Relaxed structures from a DFT study of these cases:
- Mo(CO)6 adsorbed on a full inhibitor layer of HCOOH (bound by HCOOH + NH2* → CHO2* + NH3; 4.3 per nm²) on amorphous Si3N4 with 4.3 NH2 and 4.3 NH per nm²
- the reaction [CHO2]* + Mo(CO)6 → [CHO2]Mo(CO)5* + CO at a full inhibitor layer of HCOOH (bound by HCOOH + NH2* → CHO2* + NH3; 4.3 per nm²) on amorphous Si3N4 with 4.3 NH2 and 4.3 NH per nm²
- the reaction Mo(CO)6 → Mo(CO)5* + CO at a full inhibitor layer of HCOOH (bound by HCOOH + NH2* → CHO2* + NH3; 4.3 per nm²) on amorphous Si3N4 with 4.3 NH2 and 4.3 NH per nm²
- the reaction Mo(CO)6 → MoC6O6(NH2)* (in which the surface's Si-N bond parts, with what it took from the surface in brackets) at a full inhibitor layer of HCOOH (bound by HCOOH + NH2* → CHO2* + NH3; 4.3 per nm²) on amorphous Si3N4 with 4.3 NH2 and 4.3 NH per nm²
- Mo(CO)6 adsorbed on a full inhibitor layer of HCOOH (bound by HCOOH + NH2* → CHO2* + NH3; 4.3 per nm²), less one molecule per cell, on amorphous Si3N4 with 4.3 NH2 and 4.3 NH per nm²
- the reaction [CHO2]* + Mo(CO)6 → [CHO2]Mo(CO)5* + CO at a full inhibitor layer of HCOOH (bound by HCOOH + NH2* → CHO2* + NH3; 4.3 per nm²), less one molecule per cell, on amorphous Si3N4 with 4.3 NH2 and 4.3 NH per nm²
- the reaction Mo(CO)6 → Mo(CO)5* + CO at a full inhibitor layer of HCOOH (bound by HCOOH + NH2* → CHO2* + NH3; 4.3 per nm²), less one molecule per cell, on amorphous Si3N4 with 4.3 NH2 and 4.3 NH per nm²
- the reaction Mo(CO)6 → MoC6O6(NH2)* (in which the surface's Si-N bond parts, with what it took from the surface in brackets) at a full inhibitor layer of HCOOH (bound by HCOOH + NH2* → CHO2* + NH3; 4.3 per nm²), less one molecule per cell, on amorphous Si3N4 with 4.3 NH2 and 4.3 NH per nm²

They can include metastable forms and reference structures, such as a clean host or a free molecule. Learned potentials proposed many of the starting structures, and made any amorphous part.

A slab (C10H24MoN42O14Si31), relaxed in r2SCAN+rVV10 with the first 39 atoms held:
122
Lattice="10.7284 0 0 0.5929 10.8538 0 0 0 27.5" pbc="T T F"
H 2.188 4.547 6
H 5.754 2.33 6.18
H 10.494 4.261 6.169
H 3.997 7.335 6.398
H 6.981 8.052 6.417
H 3.483 2.948 6.589
H 6.258 10.457 6.727
H 5.228 4.859 6.786
Si 1.007 4.577 6.898
H 1.956 8.568 7.009
H 10.335 1.802 7.178
N 3.734 6.919 7.282
Si 5.192 1.868 7.478
N 3.711 2.662 7.536
N 8.811 6.255 7.483
H 2.967 10.382 7.474
N 5.474 0.144 7.553
H 8.732 0.884 7.605
H 11.187 8.916 7.608
N 0.959 6.191 7.706
Si 7.428 7.49 7.714
N 8.138 0.096 7.828
Si 4.791 5.75 7.882
Si 2.231 7.385 7.867
N 10.335 8.554 8.019
N 1.193 3.546 8.275
Si 10.277 6.88 8.401
N 3.258 10.443 8.433
Si 10.619 2.415 8.501
N 6.178 6.616 8.522
Si 6.697 0.455 8.707
N 6.376 2.136 8.839
Si 2.889 3.427 8.774
Si 9.291 9.658 8.783
Si 8.696 4.95 8.914
N 7.897 8.588 8.904
N 9.094 3.269 8.985
N 3.942 4.813 9.137
N 2.371 7.853 9.543
Si 2.267 0.796 9.615
N 0.544 1.146 9.573
Si 3.484 9.263 9.636
Si 7.495 3.031 9.838
N 9.8 5.958 9.791
N 7.27 4.739 9.882
N 3.094 2.257 9.985
N 4.979 8.639 10.032
Si 6.64 8.911 10.039
Si 6.415 6.193 10.214
N 7.099 10.527 10.339
N 9.642 10.537 10.313
Si 3.922 5.098 10.825
N 3.425 10.565 10.811
Si 10.527 0.261 10.901
Si 1.949 7.079 11.109
N 7.057 7.571 11.075
N 5.003 6.294 11.235
N 2.289 5.348 11.27
N 7.805 2.477 11.464
Si 10.023 5.756 11.456
Si 8.417 10.35 11.505
Si 3.686 2.449 11.6
N 4.662 3.795 11.586
Si 4.68 7.939 11.639
N 0.958 9.677 11.611
N 10.512 4.117 11.846
N 11.094 7.063 11.76
N 4.752 1.264 12.227
N 3.018 7.996 12.153
N 10.496 1.358 12.29
Si 9.436 2.751 12.253
Si 1.45 4.236 12.321
Si 4.387 10.705 12.262
Si 10.621 8.582 12.445
N 8.942 8.873 12.357
N 2.225 2.704 12.527
H 4.999 4.07 12.505
N 8.691 5.999 12.511
Si 7.934 7.506 12.5
Si 6.455 1.79 12.578
N 5.274 9.264 12.609
N 7.402 0.405 12.892
Si 2.125 9.365 12.855
Si 1.317 1.395 13.187
N 2.941 10.831 13.313
H 8.793 5.502 13.389
H 5.483 9.118 13.588
H 7.845 10.682 13.708
O 9.024 3.137 13.83
N 6.181 2.819 13.897
O 1.384 4.908 13.883
O 6.997 7.543 13.917
N 0.841 8.833 13.88
O 3.612 5.159 14.157
H 5.279 2.841 14.35
H 6.821 3.504 14.259
C 2.481 5.24 14.564
O 0.829 1.798 14.742
H 0.868 8.214 14.675
H 9.065 1.319 14.783
C 8.954 2.396 14.954
C 7.607 7.493 15.109
O 8.799 7.461 15.264
O 5.88 10.579 15.311
O 2.864 2.224 15.626
H 2.22 5.604 15.569
C 1.671 2.121 15.734
H 6.875 7.484 15.929
O 8.765 2.907 16.021
C 5.496 0.223 16.325
H 1.116 2.286 16.667
O 6.017 3.969 16.877
C 6.023 2.917 17.313
O 9.007 0.32 17.614
C 7.92 0.618 17.786
Mo 5.927 1.023 18.14
C 3.934 1.342 18.506
O 2.826 1.502 18.733
C 6.336 10.019 18.973
O 6.222 8.975 19.424
C 6.429 1.817 19.978
O 6.713 2.248 20.995

A slab (C4H24N42O8Si31), relaxed in r2SCAN+rVV10 with the first 39 atoms held:
109
Lattice="10.7284 0 0 0.5929 10.8538 0 0 0 25" pbc="T T F"
H 2.188 4.547 6
H 5.754 2.33 6.18
H 10.494 4.261 6.169
H 3.997 7.335 6.398
H 6.981 8.052 6.418
H 3.483 2.948 6.589
H 6.258 10.457 6.727
H 5.228 4.859 6.786
Si 1.007 4.577 6.898
H 1.956 8.568 7.009
H 10.335 1.802 7.179
N 3.734 6.919 7.282
Si 5.192 1.868 7.478
N 3.711 2.662 7.536
N 8.811 6.255 7.483
H 2.967 10.382 7.474
N 5.474 0.144 7.553
H 8.732 0.884 7.606
H 11.187 8.916 7.608
N 0.959 6.191 7.706
Si 7.428 7.49 7.714
N 8.138 0.096 7.828
Si 4.791 5.75 7.882
Si 2.231 7.385 7.867
N 10.335 8.554 8.019
N 1.193 3.546 8.275
Si 10.277 6.88 8.401
N 3.258 10.443 8.433
Si 10.619 2.415 8.501
N 6.178 6.616 8.522
Si 6.697 0.455 8.707
N 6.376 2.136 8.839
Si 2.889 3.427 8.774
Si 9.291 9.658 8.783
Si 8.696 4.95 8.914
N 7.897 8.588 8.904
N 9.094 3.269 8.985
N 3.942 4.813 9.137
N 2.371 7.853 9.543
Si 2.258 0.791 9.617
N 0.533 1.14 9.575
Si 3.484 9.26 9.635
Si 7.498 3.034 9.845
N 9.804 5.954 9.79
N 7.27 4.743 9.881
N 3.086 2.252 9.981
N 4.975 8.625 10.017
Si 6.632 8.917 10.031
Si 6.418 6.197 10.211
N 7.092 10.529 10.343
N 9.632 10.512 10.325
Si 3.93 5.095 10.825
N 3.417 10.558 10.812
Si 10.513 0.256 10.905
Si 1.959 7.075 11.101
N 7.05 7.584 11.077
N 5.013 6.288 11.245
N 2.296 5.344 11.265
N 7.809 2.509 11.481
Si 10.034 5.747 11.455
Si 8.399 10.317 11.522
Si 3.681 2.445 11.592
N 4.661 3.788 11.58
Si 4.693 7.939 11.637
N 0.955 9.678 11.621
N 11.105 7.052 11.75
N 10.517 4.112 11.856
N 3.026 7.996 12.141
N 4.743 1.262 12.218
N 10.486 1.354 12.294
Si 9.435 2.749 12.268
Si 1.458 4.233 12.316
Si 4.378 10.708 12.264
Si 10.635 8.565 12.44
N 8.956 8.845 12.38
N 2.221 2.701 12.518
H 5.007 4.037 12.503
N 8.717 6.004 12.516
Si 7.938 7.489 12.498
Si 6.444 1.78 12.569
N 5.249 9.272 12.607
N 7.283 0.325 12.877
Si 2.134 9.361 12.852
Si 1.309 1.398 13.189
H 8.637 5.414 13.335
N 2.93 10.835 13.314
H 5.78 9.214 13.461
H 7.791 0.233 13.752
N 6.192 2.837 13.866
O 9.053 3.138 13.859
O 1.416 4.922 13.879
O 6.981 7.551 13.893
N 0.862 8.791 13.879
H 6.758 3.626 14.126
O 3.638 5.271 14.129
H 5.349 2.761 14.417
C 2.504 5.316 14.535
H 0.95 8.125 14.631
O 0.857 1.835 14.745
C 6.676 6.612 14.794
O 7.241 5.559 14.937
C 8.869 2.477 15.014
O 8.775 1.293 15.16
H 5.826 6.93 15.412
H 2.236 5.705 15.53
O 2.918 2.296 15.559
C 1.731 2.181 15.697
H 8.808 3.202 15.839
H 1.203 2.362 16.646

A slab (C10H24MoN42O14Si31), relaxed in r2SCAN+rVV10 with the first 39 atoms held:
122
Lattice="10.7284 0 0 0.5929 10.8538 0 0 0 27.5" pbc="T T F"
H 2.188 4.547 6
H 5.754 2.33 6.18
H 10.494 4.261 6.169
H 3.997 7.335 6.398
H 6.981 8.052 6.417
H 3.483 2.948 6.589
H 6.258 10.457 6.727
H 5.228 4.859 6.786
Si 1.007 4.577 6.898
H 1.956 8.568 7.009
H 10.335 1.802 7.178
N 3.734 6.919 7.282
Si 5.192 1.868 7.478
N 3.711 2.662 7.536
N 8.811 6.255 7.483
H 2.967 10.382 7.474
N 5.474 0.144 7.553
H 8.732 0.884 7.605
H 11.187 8.916 7.608
N 0.959 6.191 7.706
Si 7.428 7.49 7.714
N 8.138 0.096 7.828
Si 4.791 5.75 7.882
Si 2.231 7.385 7.867
N 10.335 8.554 8.019
N 1.193 3.546 8.275
Si 10.277 6.88 8.401
N 3.258 10.443 8.433
Si 10.619 2.415 8.501
N 6.178 6.616 8.522
Si 6.697 0.455 8.707
N 6.376 2.136 8.839
Si 2.889 3.427 8.774
Si 9.291 9.658 8.783
Si 8.696 4.95 8.914
N 7.897 8.588 8.904
N 9.094 3.269 8.985
N 3.942 4.813 9.137
N 2.371 7.853 9.543
Si 2.253 0.788 9.621
N 0.528 1.14 9.581
Si 3.485 9.262 9.637
Si 7.495 3.034 9.85
N 9.802 5.952 9.79
N 7.272 4.744 9.883
N 3.092 2.243 9.971
N 4.977 8.633 10.025
Si 6.636 8.918 10.036
Si 6.422 6.199 10.213
N 7.097 10.529 10.344
N 9.635 10.497 10.332
Si 3.937 5.09 10.825
N 3.398 10.552 10.825
Si 10.501 0.273 10.918
Si 1.964 7.058 11.082
N 7.058 7.585 11.079
N 2.296 5.336 11.245
N 5.014 6.29 11.241
N 7.802 2.506 11.483
Si 10.026 5.742 11.455
Si 8.398 10.315 11.53
Si 3.686 2.44 11.582
N 4.67 3.78 11.568
Si 4.693 7.937 11.639
N 11.107 7.05 11.724
N 0.923 9.704 11.686
N 10.517 4.116 11.864
N 3.018 7.986 12.13
N 4.735 1.256 12.218
N 10.479 1.366 12.302
Si 9.423 2.758 12.286
Si 1.462 4.231 12.307
Si 4.37 10.705 12.283
Si 10.621 8.541 12.424
N 8.951 8.842 12.409
N 2.222 2.696 12.492
H 5.018 4.027 12.493
N 8.726 6.012 12.529
Si 7.919 7.484 12.52
Si 6.438 1.777 12.583
N 5.241 9.266 12.614
Si 2.143 9.348 12.843
N 7.292 0.333 12.877
Si 1.303 1.414 13.193
H 8.632 5.41 13.341
N 2.903 10.827 13.334
H 5.659 9.193 13.531
H 7.695 0.156 13.789
N 6.173 2.831 13.876
O 9.032 3.154 13.863
O 1.475 4.921 13.866
O 6.95 7.536 13.893
N 0.927 8.571 13.894
O 3.705 5.268 14.041
H 1.218 7.608 14.056
H 6.749 3.607 14.159
H 5.321 2.762 14.415
C 2.598 5.251 14.515
O 0.866 1.943 14.716
C 6.704 6.621 14.844
O 7.228 5.543 14.926
C 8.879 2.487 15.026
O 8.815 1.299 15.154
O 2.942 2.432 15.461
C 1.748 2.445 15.597
H 2.378 5.525 15.556
H 5.955 6.995 15.553
C 5.328 10.722 15.618
H 8.813 3.207 15.852
O 8.082 9.473 15.896
C 9.18 9.151 15.959
C 10.567 6.616 16.123
O 10.228 5.523 16.235
Mo 11.122 8.576 16.232
H 1.226 2.881 16.457
C 2.366 8.128 16.511
O 4.596 0.121 16.705
O 3.484 7.91 16.664
C 0.816 10.488 16.812
O 0.418 0.626 17.353
C 10.765 8.34 18.147
O 10.552 8.189 19.268

A slab (C9H24MoN42O13Si31), relaxed in r2SCAN+rVV10 with the first 39 atoms held:
120
Lattice="10.7284 0 0 0.5929 10.8538 0 0 0 27.5" pbc="T T F"
H 2.188 4.547 6
H 5.754 2.33 6.18
H 10.494 4.261 6.169
H 3.997 7.335 6.398
H 6.981 8.052 6.417
H 3.483 2.948 6.589
H 6.258 10.457 6.727
H 5.228 4.859 6.786
Si 1.007 4.577 6.898
H 1.956 8.568 7.009
H 10.335 1.802 7.178
N 3.734 6.919 7.282
Si 5.192 1.868 7.478
N 3.711 2.662 7.536
N 8.811 6.255 7.483
H 2.967 10.382 7.474
N 5.474 0.144 7.553
H 8.732 0.884 7.605
H 11.187 8.916 7.608
N 0.959 6.191 7.706
Si 7.428 7.49 7.714
N 8.138 0.096 7.828
Si 4.791 5.75 7.882
Si 2.231 7.385 7.867
N 10.335 8.554 8.019
N 1.193 3.546 8.275
Si 10.277 6.88 8.401
N 3.258 10.443 8.433
Si 10.619 2.415 8.501
N 6.178 6.616 8.522
Si 6.697 0.455 8.707
N 6.376 2.136 8.839
Si 2.889 3.427 8.774
Si 9.291 9.658 8.783
Si 8.696 4.95 8.914
N 7.897 8.588 8.904
N 9.094 3.269 8.985
N 3.942 4.813 9.137
N 2.371 7.853 9.543
Si 2.252 0.789 9.62
N 0.528 1.14 9.582
Si 3.485 9.262 9.636
Si 7.496 3.034 9.849
N 9.802 5.953 9.789
N 7.271 4.744 9.883
N 3.091 2.244 9.972
N 4.976 8.633 10.026
Si 6.634 8.917 10.034
Si 6.421 6.199 10.213
N 7.096 10.529 10.343
N 9.636 10.497 10.332
Si 3.937 5.089 10.826
N 3.397 10.552 10.823
Si 10.501 0.273 10.92
Si 1.965 7.059 11.084
N 7.054 7.586 11.08
N 2.297 5.337 11.247
N 5.013 6.29 11.242
N 7.805 2.507 11.483
Si 10.028 5.741 11.453
Si 8.397 10.313 11.529
Si 3.685 2.44 11.584
N 4.67 3.78 11.57
Si 4.694 7.937 11.642
N 11.108 7.05 11.724
N 0.924 9.704 11.688
N 10.519 4.115 11.857
N 3.018 7.989 12.132
N 4.735 1.255 12.219
N 10.48 1.366 12.304
Si 9.426 2.76 12.284
Si 1.462 4.231 12.308
Si 4.366 10.706 12.279
Si 10.622 8.54 12.424
N 8.952 8.84 12.405
N 2.221 2.695 12.493
H 5.02 4.021 12.495
N 8.727 6.009 12.526
Si 7.921 7.48 12.517
Si 6.439 1.778 12.578
N 5.236 9.269 12.621
Si 2.141 9.349 12.849
N 7.282 0.326 12.876
Si 1.305 1.414 13.198
H 8.633 5.407 13.337
N 2.906 10.827 13.333
H 5.718 9.192 13.505
H 7.721 0.185 13.778
N 6.175 2.835 13.866
O 9.04 3.164 13.86
O 1.465 4.917 13.867
O 6.947 7.53 13.885
N 0.921 8.577 13.897
O 3.691 5.276 14.053
H 1.212 7.618 14.077
H 6.755 3.607 14.152
H 5.345 2.738 14.435
C 2.583 5.252 14.522
O 0.875 1.931 14.725
C 6.691 6.614 14.833
O 7.208 5.532 14.912
C 8.886 2.492 15.02
O 8.81 1.304 15.139
O 2.962 2.397 15.455
H 5.943 6.989 15.542
C 1.772 2.406 15.609
H 2.356 5.524 15.562
O 7.974 9.55 15.803
H 8.832 3.206 15.851
C 9.062 9.198 15.884
C 10.445 6.624 16.066
O 10.124 5.523 16.159
Mo 10.987 8.584 16.212
H 1.261 2.813 16.49
C 2.203 8.099 16.602
O 3.3 7.848 16.83
C 0.694 10.488 16.812
O 0.299 0.621 17.36
C 10.527 8.344 18.102
O 10.264 8.191 19.213

A slab (C4H24N42O8Si31), relaxed in r2SCAN+rVV10 with the first 39 atoms held:
109
Lattice="10.7284 0 0 0.5929 10.8538 0 0 0 25" pbc="T T F"
H 2.188 4.547 6
H 5.754 2.33 6.18
H 10.494 4.261 6.169
H 3.997 7.335 6.398
H 6.981 8.052 6.418
H 3.483 2.948 6.589
H 6.258 10.457 6.727
H 5.228 4.859 6.786
Si 1.007 4.577 6.898
H 1.956 8.568 7.009
H 10.335 1.802 7.179
N 3.734 6.919 7.282
Si 5.192 1.868 7.478
N 3.711 2.662 7.536
N 8.811 6.255 7.483
H 2.967 10.382 7.474
N 5.474 0.144 7.553
H 8.732 0.884 7.606
H 11.187 8.916 7.608
N 0.959 6.191 7.706
Si 7.428 7.49 7.714
N 8.138 0.096 7.828
Si 4.791 5.75 7.882
Si 2.231 7.385 7.867
N 10.335 8.554 8.019
N 1.193 3.546 8.275
Si 10.277 6.88 8.401
N 3.258 10.443 8.433
Si 10.619 2.415 8.501
N 6.178 6.616 8.522
Si 6.697 0.455 8.707
N 6.376 2.136 8.839
Si 2.889 3.427 8.774
Si 9.291 9.658 8.783
Si 8.696 4.95 8.914
N 7.897 8.588 8.904
N 9.094 3.269 8.985
N 3.942 4.813 9.137
N 2.371 7.853 9.543
Si 2.268 0.798 9.614
N 0.545 1.145 9.563
Si 3.477 9.264 9.64
Si 7.492 3.035 9.847
N 9.799 5.956 9.792
N 7.27 4.747 9.887
N 3.095 2.261 9.989
N 4.976 8.64 9.998
Si 6.625 8.931 10.018
Si 6.406 6.202 10.217
N 7.103 10.535 10.341
N 9.648 10.533 10.304
Si 3.921 5.092 10.819
N 3.413 10.567 10.812
Si 10.535 0.254 10.891
Si 1.974 7.083 11.106
N 6.981 7.62 11.121
N 4.986 6.296 11.21
N 2.298 5.344 11.282
N 7.792 2.492 11.484
Si 10.021 5.763 11.46
Si 8.426 10.323 11.497
Si 3.674 2.448 11.613
N 4.648 3.799 11.611
Si 4.733 7.952 11.634
N 0.964 9.678 11.617
N 0.387 7.051 11.743
N 10.488 4.122 11.885
N 3.05 8.014 12.135
N 4.734 1.254 12.23
N 10.489 1.357 12.263
Si 9.426 2.748 12.255
Si 1.438 4.245 12.336
N 8.977 8.853 12.324
Si 4.347 10.707 12.284
Si 10.65 8.562 12.431
N 2.208 2.712 12.525
H 5.08 4.066 12.49
N 8.691 6.021 12.498
Si 7.944 7.517 12.504
Si 6.438 1.764 12.586
N 5.199 9.269 12.684
N 7.277 0.299 12.872
Si 2.127 9.356 12.869
H 6.101 9.437 13.105
Si 1.288 1.406 13.188
N 2.903 10.846 13.317
H 8.743 5.519 13.391
H 7.681 0.083 13.772
N 6.196 2.777 13.921
O 9.021 2.795 13.876
O 1.375 4.973 13.855
N 0.856 8.774 13.88
O 7.179 7.709 13.996
H 6.682 3.64 14.103
H 3.409 5.238 14.094
O 5.93 5.836 14.112
H 5.31 2.736 14.406
C 2.421 5.542 14.478
C 6.334 6.863 14.592
H 0.979 8.07 14.598
O 0.829 1.855 14.745
C 9.019 3.536 14.966
O 8.855 4.73 15.008
O 2.284 6.314 15.385
O 2.916 2.358 15.467
H 6.044 7.231 15.584
C 1.734 2.261 15.651
H 9.147 2.921 15.866
H 1.24 2.507 16.602

A slab (C10H24MoN42O14Si31), relaxed in r2SCAN+rVV10 with the first 39 atoms held:
122
Lattice="10.7284 0 0 0.5929 10.8538 0 0 0 27.5" pbc="T T F"
H 2.188 4.547 6
H 5.754 2.33 6.18
H 10.494 4.261 6.169
H 3.997 7.335 6.398
H 6.981 8.052 6.417
H 3.483 2.948 6.589
H 6.258 10.457 6.727
H 5.228 4.859 6.786
Si 1.007 4.577 6.898
H 1.956 8.568 7.009
H 10.335 1.802 7.178
N 3.734 6.919 7.282
Si 5.192 1.868 7.478
N 3.711 2.662 7.536
N 8.811 6.255 7.483
H 2.967 10.382 7.474
N 5.474 0.144 7.553
H 8.732 0.884 7.605
H 11.187 8.916 7.608
N 0.959 6.191 7.706
Si 7.428 7.49 7.714
N 8.138 0.096 7.828
Si 4.791 5.75 7.882
Si 2.231 7.385 7.867
N 10.335 8.554 8.019
N 1.193 3.546 8.275
Si 10.277 6.88 8.401
N 3.258 10.443 8.433
Si 10.619 2.415 8.501
N 6.178 6.616 8.522
Si 6.697 0.455 8.707
N 6.376 2.136 8.839
Si 2.889 3.427 8.774
Si 9.291 9.658 8.783
Si 8.696 4.95 8.914
N 7.897 8.588 8.904
N 9.094 3.269 8.985
N 3.942 4.813 9.137
N 2.371 7.853 9.543
Si 2.238 0.796 9.616
N 0.521 1.12 9.604
Si 3.473 9.265 9.631
Si 7.499 3.031 9.842
N 9.802 5.962 9.797
N 7.268 4.738 9.878
N 3.083 2.25 9.98
N 4.976 8.674 10.014
Si 6.638 8.915 10.023
Si 6.397 6.182 10.202
N 7.121 10.53 10.323
N 9.703 10.447 10.36
Si 3.905 5.113 10.822
N 3.348 10.548 10.822
Si 10.541 0.236 11.012
Si 1.95 7.101 11.109
N 7.003 7.569 11.058
N 4.981 6.309 11.212
N 2.273 5.377 11.254
N 7.829 2.48 11.461
Si 10.016 5.762 11.468
Si 8.403 10.335 11.505
Si 3.699 2.477 11.584
N 4.669 3.821 11.564
Si 4.708 7.955 11.618
N 11.092 7.09 11.757
N 10.518 4.143 11.884
N 3.029 8.033 12.113
N 0.851 9.699 12.05
N 4.785 1.286 12.163
Si 4.408 10.749 12.224
N 10.541 1.402 12.31
Si 9.452 2.771 12.287
Si 1.463 4.278 12.341
N 8.823 8.845 12.326
N 2.256 2.759 12.523
H 5.03 4.063 12.487
N 8.69 6.021 12.515
Si 7.839 7.47 12.507
Si 10.468 8.491 12.515
Si 6.481 1.812 12.578
N 5.265 9.3 12.591
N 7.403 0.404 12.885
Si 2.27 9.384 12.952
Si 1.366 1.461 13.212
N 2.424 0.067 13.301
H 8.653 5.47 13.37
H 5.589 9.17 13.54
H 7.889 10.706 13.726
N 6.161 2.869 13.853
O 9.011 3.068 13.859
O 1.441 4.97 13.883
O 6.857 7.504 13.864
O 3.656 5.383 14.045
O 10.513 8.204 14.168
H 6.837 3.451 14.324
H 5.316 2.751 14.398
C 2.549 5.368 14.521
N 1.872 8.834 14.588
H 9.218 1.19 14.676
O 0.877 1.86 14.754
C 8.935 2.217 14.93
C 6.716 6.605 14.869
O 7.363 5.607 14.997
C 0.716 8.386 15.098
H 2.565 9.043 15.296
H 2.315 5.694 15.542
O 2.893 2.481 15.561
H 5.921 6.922 15.555
C 1.712 2.336 15.708
O 8.574 2.589 15.999
O 8.038 8.919 16.328
O 10.45 4.982 16.549
H 1.149 2.573 16.617
C 9.077 8.593 16.697
C 10.603 6.09 16.796
Mo 10.981 8.066 17.209
C 2.21 7.613 17.508
C 0.708 10.025 17.543
O 3.336 7.388 17.587
O 0.401 0.273 17.688
C 10.493 7.8 19.176
O 10.22 7.655 20.278

A slab (C10H24MoN42O14Si31), relaxed in r2SCAN+rVV10 with the first 39 atoms held:
122
Lattice="10.7284 0 0 0.5929 10.8538 0 0 0 27.5" pbc="T T F"
H 2.188 4.547 6
H 5.754 2.33 6.18
H 10.494 4.261 6.169
H 3.997 7.335 6.398
H 6.981 8.052 6.417
H 3.483 2.948 6.589
H 6.258 10.457 6.727
H 5.228 4.859 6.786
Si 1.007 4.577 6.898
H 1.956 8.568 7.009
H 10.335 1.802 7.178
N 3.734 6.919 7.282
Si 5.192 1.868 7.478
N 3.711 2.662 7.536
N 8.811 6.255 7.483
H 2.967 10.382 7.474
N 5.474 0.144 7.553
H 8.732 0.884 7.605
H 11.187 8.916 7.608
N 0.959 6.191 7.706
Si 7.428 7.49 7.714
N 8.138 0.096 7.828
Si 4.791 5.75 7.882
Si 2.231 7.385 7.867
N 10.335 8.554 8.019
N 1.193 3.546 8.275
Si 10.277 6.88 8.401
N 3.258 10.443 8.433
Si 10.619 2.415 8.501
N 6.178 6.616 8.522
Si 6.697 0.455 8.707
N 6.376 2.136 8.839
Si 2.889 3.427 8.774
Si 9.291 9.658 8.783
Si 8.696 4.95 8.914
N 7.897 8.588 8.904
N 9.094 3.269 8.985
N 3.942 4.813 9.137
N 2.371 7.853 9.543
Si 2.264 0.796 9.615
N 0.539 1.142 9.57
Si 3.481 9.263 9.637
Si 7.495 3.033 9.839
N 9.803 5.953 9.792
N 7.27 4.74 9.885
N 3.089 2.256 9.985
N 4.975 8.638 10.032
Si 6.635 8.912 10.035
Si 6.415 6.196 10.213
N 7.096 10.527 10.334
N 9.64 10.526 10.318
Si 3.923 5.1 10.827
N 3.418 10.564 10.81
Si 10.527 0.254 10.899
Si 1.949 7.081 11.106
N 7.058 7.576 11.069
N 5.005 6.296 11.241
N 2.287 5.349 11.265
N 7.812 2.484 11.469
Si 10.022 5.759 11.462
Si 8.408 10.343 11.505
Si 3.682 2.451 11.601
N 4.659 3.795 11.585
Si 4.68 7.944 11.642
N 0.954 9.674 11.617
N 11.093 7.066 11.753
N 10.51 4.12 11.864
N 4.745 1.264 12.224
Si 9.447 2.747 12.237
N 3.016 7.997 12.151
N 10.499 1.354 12.283
Si 1.456 4.243 12.329
Si 4.381 10.707 12.261
Si 10.615 8.579 12.442
N 8.93 8.865 12.377
N 2.221 2.708 12.527
H 5.004 4.055 12.506
N 8.713 6.021 12.528
Si 7.915 7.499 12.508
Si 6.445 1.794 12.579
N 5.27 9.272 12.611
N 7.386 0.4 12.885
Si 2.124 9.36 12.862
Si 1.316 1.398 13.189
H 8.61 5.429 13.345
N 2.933 10.833 13.309
H 5.523 9.149 13.584
H 7.789 10.663 13.684
N 6.176 2.834 13.881
O 9.05 3.069 13.851
O 1.409 4.926 13.886
O 6.984 7.577 13.911
N 0.832 8.825 13.882
O 3.633 5.257 14.107
H 6.783 3.557 14.236
H 5.308 2.776 14.395
C 2.511 5.305 14.54
H 9.089 1.15 14.565
O 0.825 1.786 14.749
H 0.891 8.209 14.678
C 8.902 2.194 14.827
C 6.691 6.639 14.828
O 7.172 5.541 14.884
H 2.261 5.676 15.544
H 5.948 7.019 15.541
O 6.24 10.446 15.456
O 2.885 2.261 15.552
C 1.705 2.126 15.713
O 8.554 2.555 15.935
C 3.337 9.252 15.99
C 6.367 0.212 16.12
H 1.183 2.269 16.67
O 3.135 10.043 16.764
O 10.307 9.698 17.028
C 9.549 10.549 17.168
Mo 7.56 1.154 17.434
C 6.119 2.619 17.632
O 5.303 3.41 17.732
C 6.664 0.047 18.781
C 8.668 1.975 18.975
O 6.717 10.238 19.555
O 9.235 2.361 19.888
